Relaxed structures from a DFT study of SiBr adsorbed on Si-terminated tetragonal MoSi2(112)

They can include metastable forms and reference structures, such as a clean host or a free molecule. Learned potentials proposed many of the starting structures, and made any amorphous part.

A slab (BrMo24Si61), relaxed in rev-vdW-DF2 with the first 48 atoms held:
86
Lattice="12.8556 0 0 -3.222 9.6417 0 0 0 25" pbc="T T F"
Si 3.178 3.18 6
Si 9.606 3.18 6
Si -0.039 6.394 6
Si 6.389 6.394 6
Si 3.172 9.608 6
Si 9.6 9.608 6
Si 5.609 2.397 6.673
Si 12.036 2.397 6.673
Si 2.392 5.611 6.673
Si 8.82 5.611 6.673
Si -0.825 8.825 6.673
Si 5.603 8.825 6.673
Mo 1.581 1.583 7.321
Mo 8.009 1.583 7.321
Mo 4.793 4.797 7.321
Mo 11.22 4.797 7.321
Mo 1.576 8.011 7.321
Mo 8.004 8.011 7.321
Si 3.982 0.769 7.968
Si 10.41 0.769 7.968
Si 0.765 3.983 7.968
Si 7.193 3.983 7.968
Si 3.977 7.197 7.968
Si 10.404 7.197 7.968
Si 3.196 3.199 8.641
Si 9.624 3.199 8.641
Si -0.02 6.413 8.641
Si 6.407 6.413 8.641
Si 3.191 9.627 8.641
Si 9.619 9.627 8.641
Mo 5.597 2.385 9.289
Mo 12.024 2.385 9.289
Mo 2.38 5.599 9.289
Mo 8.808 5.599 9.289
Mo -0.836 8.813 9.289
Mo 5.591 8.813 9.289
Si 1.57 1.571 9.937
Si 7.997 1.571 9.937
Si 4.781 4.785 9.937
Si 11.209 4.785 9.937
Si 1.564 7.999 9.937
Si 7.992 7.999 9.937
Si 4 0.787 10.609
Si 10.428 0.787 10.609
Si 0.784 4.001 10.609
Si 7.212 4.001 10.609
Si 3.995 7.215 10.609
Si 10.423 7.215 10.609
Mo 3.181 3.192 11.271
Mo 9.628 3.194 11.28
Mo -0.026 6.4 11.297
Mo 6.4 6.412 11.28
Mo 3.178 9.619 11.27
Mo 9.609 9.612 11.272
Si 5.606 2.403 11.856
Si 12.038 2.38 11.872
Si 2.386 5.619 11.869
Si 8.815 5.6 11.9
Si -0.84 8.837 11.87
Si 5.614 8.824 11.859
Si 11.26 4.763 12.484
Si 1.587 1.56 12.723
Si 7.988 1.573 12.704
Si 4.778 4.776 12.708
Si 1.604 8.028 12.684
Si 7.999 8.022 12.708
Mo 4.029 0.834 13.172
Mo 10.46 0.818 13.188
Mo 0.806 4.019 13.173
Mo 7.223 4.013 13.16
Mo -2.394 7.206 13.168
Mo 4.009 7.253 13.178
Si 3.191 3.164 13.877
Si 9.58 3.177 13.884
Si 0.009 6.368 13.915
Si 6.291 6.411 13.861
Si 9.657 9.526 13.89
Si 3.155 9.632 13.876
Si 5.526 9.061 14.349
Si -0.476 2.199 14.356
Si 5.702 2.45 14.358
Si 2.624 5.526 14.368
Si 8.538 5.924 14.421
Si -0.528 8.726 14.355
Si 10.768 5.198 14.872
Br -1.499 4.954 17.046

A slab (BrMo24Si61), relaxed in rev-vdW-DF2 with the first 48 atoms held:
86
Lattice="12.8556 0 0 -3.222 9.6417 0 0 0 25" pbc="T T F"
Si 3.178 3.18 6
Si 9.606 3.18 6
Si -0.039 6.394 6
Si 6.389 6.394 6
Si 3.172 9.608 6
Si 9.6 9.608 6
Si 5.609 2.397 6.673
Si 12.036 2.397 6.673
Si 2.392 5.611 6.673
Si 8.82 5.611 6.673
Si -0.825 8.825 6.673
Si 5.603 8.825 6.673
Mo 1.581 1.583 7.321
Mo 8.009 1.583 7.321
Mo 4.793 4.797 7.321
Mo 11.22 4.797 7.321
Mo 1.576 8.011 7.321
Mo 8.004 8.011 7.321
Si 3.982 0.769 7.968
Si 10.41 0.769 7.968
Si 0.765 3.983 7.968
Si 7.193 3.983 7.968
Si 3.977 7.197 7.968
Si 10.404 7.197 7.968
Si 3.196 3.199 8.641
Si 9.624 3.199 8.641
Si -0.02 6.413 8.641
Si 6.407 6.413 8.641
Si 3.191 9.627 8.641
Si 9.619 9.627 8.641
Mo 5.597 2.385 9.289
Mo 12.024 2.385 9.289
Mo 2.38 5.599 9.289
Mo 8.808 5.599 9.289
Mo -0.836 8.813 9.289
Mo 5.591 8.813 9.289
Si 1.57 1.571 9.937
Si 7.997 1.571 9.937
Si 4.781 4.785 9.937
Si 11.209 4.785 9.937
Si 1.564 7.999 9.937
Si 7.992 7.999 9.937
Si 4 0.787 10.609
Si 10.428 0.787 10.609
Si 0.784 4.001 10.609
Si 7.212 4.001 10.609
Si 3.995 7.215 10.609
Si 10.423 7.215 10.609
Mo 3.187 3.184 11.272
Mo 9.612 3.191 11.271
Mo -0.016 6.408 11.28
Mo 6.392 6.406 11.271
Mo 3.185 9.613 11.297
Mo 9.611 9.626 11.28
Si 5.593 2.409 11.87
Si 12.047 2.396 11.859
Si 2.393 5.594 11.872
Si 8.817 5.617 11.855
Si -0.83 8.814 11.901
Si 5.598 8.833 11.869
Si 1.616 7.977 12.484
Si 1.578 1.594 12.708
Si 8.037 1.6 12.684
Si 4.799 4.774 12.722
Si 11.2 4.787 12.704
Si 7.989 7.989 12.709
Mo 4.04 0.778 13.168
Mo 10.442 0.825 13.178
Mo 0.815 4.032 13.187
Mo 7.24 4.047 13.172
Mo 4.017 7.233 13.173
Mo 10.435 7.227 13.161
Si 3.235 3.098 13.89
Si 9.589 3.204 13.876
Si -0.063 6.391 13.884
Si 6.403 6.377 13.877
Si 3.223 9.584 13.912
Si 9.503 9.625 13.86
Si 11.96 2.632 14.349
Si 5.905 2.297 14.355
Si 2.736 5.413 14.355
Si 8.916 5.661 14.357
Si 5.836 8.739 14.368
Si -1.105 9.137 14.422
Si 1.128 8.413 14.872
Br 1.726 8.176 17.045

A slab (BrMo24Si61), relaxed in rev-vdW-DF2 with the first 48 atoms held:
86
Lattice="12.8556 0 0 -3.222 9.6417 0 0 0 25" pbc="T T F"
Si 3.178 3.18 6
Si 9.606 3.18 6
Si -0.039 6.394 6
Si 6.389 6.394 6
Si 3.172 9.608 6
Si 9.6 9.608 6
Si 5.609 2.397 6.673
Si 12.036 2.397 6.673
Si 2.392 5.611 6.673
Si 8.82 5.611 6.673
Si -0.825 8.825 6.673
Si 5.603 8.825 6.673
Mo 1.581 1.583 7.321
Mo 8.009 1.583 7.321
Mo 4.793 4.797 7.321
Mo 11.22 4.797 7.321
Mo 1.576 8.011 7.321
Mo 8.004 8.011 7.321
Si 3.982 0.769 7.968
Si 10.41 0.769 7.968
Si 0.765 3.983 7.968
Si 7.193 3.983 7.968
Si 3.977 7.197 7.968
Si 10.404 7.197 7.968
Si 3.196 3.199 8.641
Si 9.624 3.199 8.641
Si -0.02 6.413 8.641
Si 6.407 6.413 8.641
Si 3.191 9.627 8.641
Si 9.619 9.627 8.641
Mo 5.597 2.385 9.289
Mo 12.024 2.385 9.289
Mo 2.38 5.599 9.289
Mo 8.808 5.599 9.289
Mo -0.836 8.813 9.289
Mo 5.591 8.813 9.289
Si 1.57 1.571 9.937
Si 7.997 1.571 9.937
Si 4.781 4.785 9.937
Si 11.209 4.785 9.937
Si 1.564 7.999 9.937
Si 7.992 7.999 9.937
Si 4 0.787 10.609
Si 10.428 0.787 10.609
Si 0.784 4.001 10.609
Si 7.212 4.001 10.609
Si 3.995 7.215 10.609
Si 10.423 7.215 10.609
Mo 3.182 3.194 11.272
Mo 9.623 3.191 11.277
Mo -0.028 6.401 11.256
Mo 6.415 6.394 11.324
Mo 3.176 9.623 11.255
Mo 9.606 9.617 11.268
Si 5.606 2.387 11.828
Si -0.823 8.834 11.843
Si 12.031 2.392 11.854
Si 2.392 5.609 11.854
Si 5.617 8.824 11.858
Si 8.81 5.613 11.964
Si -1.594 4.803 12.606
Si 1.575 1.571 12.717
Si 7.986 1.586 12.699
Si 4.774 4.82 12.723
Si 1.55 8.008 12.715
Si 8.032 8.015 12.73
Mo 4.009 0.806 13.174
Mo 10.452 0.812 13.173
Mo 0.795 4.03 13.182
Mo 7.226 3.978 13.2
Mo -2.378 7.238 13.161
Mo 3.981 7.254 13.151
Si 6.344 0.002 13.847
Si 9.6 3.135 13.87
Si 3.14 3.237 13.868
Si -0.051 6.4 13.858
Si 6.275 6.579 13.897
Si 9.618 9.578 13.871
Si -0.626 2.309 14.335
Si 5.48 2.593 14.276
Si -0.765 8.863 14.323
Si 5.431 9.131 14.348
Si 2.323 5.822 14.352
Si 9.392 5.425 14.553
Si 7.279 5.17 15.412
Br 6.312 4.984 17.429

A slab (BrMo24Si61), relaxed in rev-vdW-DF2 with the first 48 atoms held:
86
Lattice="12.8556 0 0 -3.222 9.6417 0 0 0 25" pbc="T T F"
Si 3.178 3.18 6
Si 9.606 3.18 6
Si -0.039 6.394 6
Si 6.389 6.394 6
Si 3.172 9.608 6
Si 9.6 9.608 6
Si 5.609 2.397 6.673
Si 12.036 2.397 6.673
Si 2.392 5.611 6.673
Si 8.82 5.611 6.673
Si -0.825 8.825 6.673
Si 5.603 8.825 6.673
Mo 1.581 1.583 7.321
Mo 8.009 1.583 7.321
Mo 4.793 4.797 7.321
Mo 11.22 4.797 7.321
Mo 1.576 8.011 7.321
Mo 8.004 8.011 7.321
Si 3.982 0.769 7.968
Si 10.41 0.769 7.968
Si 0.765 3.983 7.968
Si 7.193 3.983 7.968
Si 3.977 7.197 7.968
Si 10.404 7.197 7.968
Si 3.196 3.199 8.641
Si 9.624 3.199 8.641
Si -0.02 6.413 8.641
Si 6.407 6.413 8.641
Si 3.191 9.627 8.641
Si 9.619 9.627 8.641
Mo 5.597 2.385 9.289
Mo 12.024 2.385 9.289
Mo 2.38 5.599 9.289
Mo 8.808 5.599 9.289
Mo -0.836 8.813 9.289
Mo 5.591 8.813 9.289
Si 1.57 1.571 9.937
Si 7.997 1.571 9.937
Si 4.781 4.785 9.937
Si 11.209 4.785 9.937
Si 1.564 7.999 9.937
Si 7.992 7.999 9.937
Si 4 0.787 10.609
Si 10.428 0.787 10.609
Si 0.784 4.001 10.609
Si 7.212 4.001 10.609
Si 3.995 7.215 10.609
Si 10.423 7.215 10.609
Mo 3.187 3.186 11.263
Mo 9.617 3.202 11.285
Mo -0.021 6.399 11.27
Mo 6.406 6.398 11.25
Mo 3.176 9.619 11.253
Mo 9.61 9.613 11.29
Si 5.615 2.404 11.848
Si 2.401 5.629 11.848
Si -0.817 8.834 11.845
Si 12.032 2.405 11.863
Si 8.822 5.611 11.9
Si 5.586 8.819 11.957
Si 8.025 7.977 12.538
Si 8.031 1.535 12.74
Si 1.628 1.588 12.71
Si 4.793 4.756 12.71
Si 11.225 4.795 12.725
Si 1.601 7.997 12.718
Mo 4.043 0.818 13.168
Mo 10.498 0.798 13.181
Mo 0.807 4.024 13.175
Mo 7.22 4.042 13.168
Mo -2.391 7.25 13.154
Mo 3.987 7.194 13.15
Si 6.348 6.379 13.842
Si 3.232 3.131 13.869
Si 9.643 3.086 13.873
Si -0.01 6.328 13.881
Si 3.27 9.514 13.895
Si -3.169 9.577 13.868
Si 5.922 2.245 14.305
Si -0.545 2.283 14.327
Si 2.642 5.486 14.319
Si -0.474 8.669 14.29
Si 9.083 5.343 14.434
Si 7.199 8.481 14.791
Si 9.215 7.398 15.484
Br -2.453 7.785 17.379

A slab (BrMo24Si61), relaxed in rev-vdW-DF2 with the first 48 atoms held:
86
Lattice="12.8556 0 0 -3.222 9.6417 0 0 0 25" pbc="T T F"
Si 3.178 3.18 6
Si 9.606 3.18 6
Si -0.039 6.394 6
Si 6.389 6.394 6
Si 3.172 9.608 6
Si 9.6 9.608 6
Si 5.609 2.397 6.673
Si 12.036 2.397 6.673
Si 2.392 5.611 6.673
Si 8.82 5.611 6.673
Si -0.825 8.825 6.673
Si 5.603 8.825 6.673
Mo 1.581 1.583 7.321
Mo 8.009 1.583 7.321
Mo 4.793 4.797 7.321
Mo 11.22 4.797 7.321
Mo 1.576 8.011 7.321
Mo 8.004 8.011 7.321
Si 3.982 0.769 7.968
Si 10.41 0.769 7.968
Si 0.765 3.983 7.968
Si 7.193 3.983 7.968
Si 3.977 7.197 7.968
Si 10.404 7.197 7.968
Si 3.196 3.199 8.641
Si 9.624 3.199 8.641
Si -0.02 6.413 8.641
Si 6.407 6.413 8.641
Si 3.191 9.627 8.641
Si 9.619 9.627 8.641
Mo 5.597 2.385 9.289
Mo 12.024 2.385 9.289
Mo 2.38 5.599 9.289
Mo 8.808 5.599 9.289
Mo -0.836 8.813 9.289
Mo 5.591 8.813 9.289
Si 1.57 1.571 9.937
Si 7.997 1.571 9.937
Si 4.781 4.785 9.937
Si 11.209 4.785 9.937
Si 1.564 7.999 9.937
Si 7.992 7.999 9.937
Si 4 0.787 10.609
Si 10.428 0.787 10.609
Si 0.784 4.001 10.609
Si 7.212 4.001 10.609
Si 3.995 7.215 10.609
Si 10.423 7.215 10.609
Mo 3.188 3.187 11.257
Mo 9.632 3.181 11.325
Mo -0.033 6.403 11.268
Mo 6.393 6.409 11.255
Mo 3.177 9.622 11.271
Mo 9.618 9.619 11.277
Si 2.393 5.62 11.843
Si 5.6 8.815 11.829
Si 5.609 2.394 11.855
Si 8.833 5.611 11.858
Si -0.83 8.821 11.854
Si 12.026 2.399 11.964
Si 1.622 1.589 12.607
Si 7.99 1.606 12.725
Si 4.767 4.794 12.714
Si 11.249 4.801 12.73
Si 1.569 8 12.716
Si 7.98 8.015 12.7
Mo 4.012 0.816 13.181
Mo 10.442 0.764 13.201
Mo 0.839 4.024 13.161
Mo 7.197 4.041 13.151
Mo -2.409 7.24 13.173
Mo 4.004 7.234 13.174
Si 6.336 6.429 13.848
Si 6.357 0.023 13.867
Si 3.165 3.187 13.858
Si 9.489 3.364 13.897
Si -0.022 6.366 13.871
Si 9.594 9.563 13.871
Si 2.45 5.652 14.324
Si 8.646 5.919 14.347
Si -0.634 8.74 14.336
Si 5.471 9.022 14.276
Si 5.536 2.612 14.354
Si -0.247 2.212 14.553
Si 10.496 1.961 15.412
Br 9.531 1.779 17.431
